Relaxed surfaces of La4Bi3Te (I4/mmm)

Miller indices refer to the conventional cell with roughly a = 6.5 Å, c = 13.0 Å. A slab's termination, or an adsorbate's site, needn't be the most stable one. Unless it was free, the lattice is the bulk crystal's, which may come from another functional.

A (001) slab (6 Bi, 8 La and 2 Te atoms), relaxed in PBEsol with the first 8 atoms held:
16
Lattice="6.5156 0 0 0 6.5156 0 0 0 25.4305" pbc="T T F"
Te 0 0 11.089
La 3.258 0 11.089
La 0 3.258 11.089
Bi 3.258 3.258 11.089
Bi 3.258 0 14.35
Bi 0 3.258 14.35
La 3.258 3.258 14.341
La 0 0 14.358
Bi 3.258 0 7.758
Bi 0 3.258 7.758
La 0 0 7.947
La 3.258 3.258 7.925
La 3.258 0 17.478
La 0 3.258 17.478
Te 3.258 3.258 17.67
Bi 0 0 17.758
